Relaxed point defects in SrHfO3 (I4/mcm)

Each is one defect in a periodic cell, named by the atoms that it adds and removes. Nearby atoms may have rearranged, and its site needn't be the most stable one. Unless it was free, the lattice is the bulk crystal's, which may come from another functional.

Cr in place of one Hf atom (CrHf11O36Sr12, charge +2), loosely relaxed in r2SCAN:
60
Lattice="2.8712 -8.6136 -4.1476 8.6136 -2.8712 4.1476 -2.8712 -8.6136 4.1476" pbc="T T T"
Sr 2.86 -11.339 -2.129
O 2.921 -8.631 -2.078
Sr 5.603 -8.613 -2.135
Sr 2.867 -5.821 -2.087
O 6.953 -13.15 -0.079
O 1.083 -1.435 -0.052
O 1.46 -16.135 -0.041
Hf 2.872 -14.304 -0.006
O 1.133 -13.215 -0.005
O 4.029 -12.665 -0.027
Hf 0.007 -11.47 -0.005
Hf 5.753 -11.458 -0.041
O 7.5 -10.358 -0.001
O 1.717 -10.32 0.042
Hf 2.888 -8.608 -0.036
Hf 8.568 -8.609 -0.014
O 6.922 -7.466 -0.032
O 1.182 -7.425 -0.024
O 4.607 -9.76 0.06
O 4.045 -6.879 0.063
O 1.66 -4.502 0.063
Sr 5.769 -14.345 2.042
Sr 8.739 -11.468 2.032
Sr 0.054 -8.612 2.043
O 5.853 -17.328 2.089
O 2.792 -14.381 2.068
O 8.658 -14.232 2.054
O -0.066 -11.458 2.085
Sr 2.88 -11.456 2.05
O 5.745 -11.511 2.055
O 2.867 -8.599 2.089
Sr 5.715 -8.583 2.069
O 8.66 -8.616 2.061
O -0.029 -5.855 2.095
Sr 2.832 -5.77 2.072
O 5.834 -5.689 2.076
O 2.794 -2.746 2.052
Hf 5.75 -11.481 4.043
O 6.949 -15.58 4.077
Hf 2.868 -14.342 4.137
O 4.603 -13.192 4.146
Hf 0.034 -11.49 4.135
O 4.036 -10.334 4.143
Hf 5.744 -5.754 4.134
O 7.162 -3.948 4.13
O 7.536 -18.648 4.186
O 1.699 -12.607 4.165
O 7.433 -12.639 4.207
O 6.876 -9.763 4.166
O 1.132 -9.746 4.152
Hf 2.855 -8.622 4.154
Hf 8.606 -8.61 4.152
O 4.573 -7.393 4.166
O 1.651 -6.939 4.225
O 7.466 -6.874 4.16
Sr 5.745 -14.4 6.188
Sr 2.879 -11.465 6.209
Sr 5.733 -8.604 6.225
O 5.702 -11.442 6.35
Cr 5.745 -11.468 8.082

Cr in place of one Hf atom (CrHf11O36Sr12, atomic moments summing to 1.8 μB), loosely relaxed in r2SCAN:
60
Lattice="2.8712 -8.6136 -4.1476 8.6136 -2.8712 4.1476 -2.8712 -8.6136 4.1476" pbc="T T T"
Sr 2.875 -11.39 -2.131
O 2.904 -8.656 -2.113
Sr 5.639 -8.624 -2.114
Sr 2.859 -5.821 -2.117
O 1.553 -16.067 0.006
Hf 2.853 -14.351 -0.002
O 1.128 -13.227 0.016
O 6.928 -13.179 -0.009
O 4.02 -12.66 -0.007
Hf 0.006 -11.484 0.007
Hf 5.735 -11.478 0.004
Cr 11.483 -11.486 0.001
O 7.48 -10.366 0.005
O 1.734 -10.345 -0.002
O 4.607 -9.751 0.035
Hf 2.87 -8.618 -0.017
Hf 8.592 -8.629 0.003
O 1.154 -7.463 -0.016
O 6.893 -7.487 -0.013
O 4.012 -6.881 -0.007
Hf 5.742 -5.743 0.002
O 1.688 -4.538 0.017
O 1.157 -1.551 -0.047
Sr 8.688 -11.482 2.033
O 5.8 -17.275 2.078
O 2.862 -14.364 2.075
Sr 5.747 -14.361 2.074
O 8.632 -14.304 2.074
O -0.005 -11.468 2.082
Sr 2.875 -11.481 2.073
O 5.725 -11.5 2.087
Sr -0.074 -8.617 2.119
O 2.89 -8.598 2.066
Sr 5.738 -8.618 2.081
O 8.617 -8.633 2.07
O -0.017 -5.79 2.078
Sr 2.86 -5.74 2.076
O 5.747 -5.737 2.077
O 2.81 -2.824 2.074
O 6.925 -15.561 4.133
Hf 0.019 -11.47 4.149
O 4.006 -10.347 4.119
O 1.132 -9.735 4.146
Hf 2.875 -8.622 4.148
Hf 8.606 -8.615 4.145
O 7.484 -6.872 4.136
O 7.059 -4.032 4.144
O 7.454 -18.549 4.196
O 4.6 -13.218 4.158
O 1.718 -12.613 4.166
O 7.459 -12.635 4.171
Hf 5.741 -11.482 4.169
O 6.878 -9.755 4.157
O 4.592 -7.439 4.165
O 1.685 -6.92 4.163
Hf 5.759 -5.749 4.152
Sr 5.749 -14.281 6.267
Sr 2.971 -11.478 6.263
O 5.707 -11.444 6.267
Sr 5.738 -8.709 6.283

Cr in place of one Hf atom (CrHf11O36Sr12, charge -2, atomic moments summing to 3.5 μB), loosely relaxed in r2SCAN:
60
Lattice="2.8712 -8.6136 -4.1476 8.6136 -2.8712 4.1476 -2.8712 -8.6136 4.1476" pbc="T T T"
Cr 2.87 -8.614 -4.145
Sr 2.823 -11.413 -2.075
Sr 2.832 -5.89 -2.145
O 2.611 -8.41 -1.932
O 4.543 -9.81 -0.26
O 1.645 -15.998 0.002
Hf 2.845 -14.362 -0.01
O 4.04 -12.658 -0.025
Hf 5.737 -11.483 -0.011
O 7.423 -10.307 0.022
Hf 2.846 -8.604 0.029
O 4.037 -6.906 0.04
Hf 0.012 -5.749 0.004
Hf 5.741 -5.743 0.002
O 1.724 -4.598 -0.019
Hf 2.875 -2.884 0.004
O 1.689 -10.323 0.063
O 1.18 -13.159 0.258
O 6.94 -13.17 0.253
O 6.893 -7.432 0.256
O 1.264 -1.709 0.273
O 1.17 -7.418 0.375
Sr 2.787 -17.217 1.965
Sr 2.887 -11.461 2.049
Sr 8.719 -11.454 1.972
O 5.507 -11.28 2.032
O 5.506 -17.018 2.077
O 8.827 -14.575 2.08
O 3.058 -14.55 2.071
Sr 5.711 -14.382 2.09
O -0.202 -11.28 2.069
O 3.103 -8.82 2.12
O 8.814 -8.819 2.082
Sr 5.723 -8.639 2.103
Sr 2.9 -5.717 2.062
O -0.215 -5.526 2.071
O 5.553 -5.549 2.081
O 3.107 -3.082 2.075
Sr -0.108 -8.646 2.18
Sr 5.824 -2.882 2.187
O 7.441 -12.682 3.777
O 7.348 -18.39 3.879
O 1.718 -12.667 3.896
O 1.672 -6.93 3.899
O 7.432 -6.941 3.893
Hf 5.737 -17.216 4.148
Hf 8.6 -14.351 4.148
O 4.574 -13.194 4.115
Hf 5.765 -11.496 4.123
O 1.189 -9.792 4.131
O 6.922 -9.777 4.088
O 6.888 -15.501 4.172
Hf 2.875 -8.616 4.163
O 4.571 -7.441 4.176
Hf 5.767 -5.737 4.162
O 6.966 -4.102 4.151
O 4.069 -10.289 4.413
O 6.002 -11.688 6.084
Sr 5.79 -8.687 6.227
Sr 5.779 -14.21 6.297

Cr in place of one Hf atom (CrHf11O36Sr12, charge -1, atomic moments summing to 2.7 μB), relaxed in r2SCAN:
60
Lattice="2.8712 -8.6136 -4.1476 8.6136 -2.8712 4.1476 -2.8712 -8.6136 4.1476" pbc="T T T"
Cr 2.87 -8.614 -4.146
Sr 2.868 -11.378 -2.151
O 2.877 -8.615 -2.1
Sr 5.64 -8.626 -2.138
O 1.635 -16.031 0.008
Hf 2.851 -14.364 -0.006
O 1.137 -13.204 0.019
O 6.897 -13.203 -0.001
O 4.005 -12.634 -0.013
Hf 0 -11.478 0.003
Hf 5.728 -11.485 0.003
O 7.453 -10.352 0.01
O 1.734 -10.343 -0.007
O 4.593 -9.754 0.01
Hf 2.862 -8.612 -0.025
Hf 8.613 -8.632 -0.001
O 1.143 -7.471 -0.008
O 6.874 -7.488 -0.017
O 4.008 -6.877 -0.021
Hf 5.741 -5.743 0.002
O 1.712 -4.577 -0.006
O 1.202 -1.628 -0.006
Sr -0.007 -14.439 2.006
Sr 8.704 -11.478 2.002
O 5.777 -17.239 2.073
Sr 5.747 -14.356 2.082
O 2.895 -14.342 2.076
O 8.616 -14.325 2.079
O 0.012 -11.466 2.077
Sr 2.87 -11.486 2.075
O 5.71 -11.494 2.086
Sr -0.093 -8.622 2.149
O 2.903 -8.605 2.066
Sr 5.74 -8.614 2.078
O 8.599 -8.634 2.075
O -0.003 -5.773 2.073
O 5.717 -5.758 2.076
Sr 2.864 -5.744 2.069
Sr 8.618 -5.66 2.146
O 2.833 -2.86 2.079
O 4.018 -10.345 4.143
O 1.158 -9.748 4.142
Hf 2.884 -8.614 4.149
Hf 8.612 -8.622 4.149
O 7.475 -6.895 4.133
O 6.976 -4.069 4.143
O 7.409 -18.471 4.158
O 6.9 -15.523 4.158
O 4.603 -13.222 4.173
O 1.737 -12.612 4.17
O 7.468 -12.628 4.16
Hf -0.002 -11.468 4.153
Hf 5.75 -11.488 4.177
O 6.877 -9.756 4.161
O 4.607 -7.465 4.167
O 1.715 -6.897 4.153
Hf 5.76 -5.735 4.159
Sr 2.971 -11.473 6.29
O 5.734 -11.485 6.252
Sr 5.743 -8.722 6.303

Cr in place of one Hf atom (CrHf11O36Sr12, charge +1, atomic moments summing to 0.9 μB), loosely relaxed in r2SCAN:
60
Lattice="2.8712 -8.6136 -4.1476 8.6136 -2.8712 4.1476 -2.8712 -8.6136 4.1476" pbc="T T T"
Sr 5.597 -8.606 -2.16
Sr 2.859 -11.399 -2.119
O 2.901 -8.634 -2.123
Sr 2.864 -5.801 -2.11
O 1.561 -16.05 -0.061
O 6.928 -13.166 -0.064
Hf 2.852 -14.35 -0.014
O 1.147 -13.189 0.012
O 4.03 -12.654 -0.016
Hf 5.742 -11.465 -0.023
O 7.504 -10.367 -0.001
O 1.723 -10.323 0.009
O 4.605 -9.75 0.043
Hf 2.878 -8.608 -0.036
Hf 8.559 -8.608 -0.014
O 6.903 -7.484 -0.04
O 1.176 -7.434 -0.027
O 4.021 -6.87 -0.016
O 1.676 -4.494 0.02
O 1.086 -1.426 -0.011
Sr 5.765 -14.329 2.04
Sr 2.894 -11.472 2.032
Sr 8.718 -11.489 2.018
O 5.848 -17.329 2.087
O 2.842 -14.352 2.07
O 8.636 -14.263 2.064
O 5.742 -11.501 2.078
O -0.059 -11.426 2.088
Sr -0.02 -8.59 2.077
O 2.891 -8.583 2.069
Sr 5.712 -8.59 2.095
O 8.656 -8.636 2.051
O 0.017 -5.769 2.069
Sr 2.844 -5.767 2.076
O 5.753 -5.756 2.059
O 2.79 -2.76 2.055
O 6.944 -15.585 4.1
Hf 2.869 -14.35 4.136
Hf 8.612 -14.339 4.143
Hf 0.052 -11.48 4.143
Hf 5.746 -11.479 4.115
O 4.026 -10.336 4.121
O 1.124 -9.724 4.142
Hf 2.873 -8.615 4.148
Hf 8.616 -8.607 4.139
O 7.469 -6.882 4.123
Hf 5.761 -5.727 4.133
O 7.057 -4.024 4.093
O 7.531 -18.656 4.201
O 4.598 -13.207 4.167
O 1.714 -12.597 4.164
O 7.435 -12.639 4.192
O 6.888 -9.757 4.171
O 4.587 -7.418 4.181
O 1.685 -6.919 4.203
Sr 5.748 -14.322 6.231
Sr 2.95 -11.48 6.247
O 5.709 -11.45 6.324
Sr 5.748 -8.661 6.253
Cr 5.737 -11.48 8.199
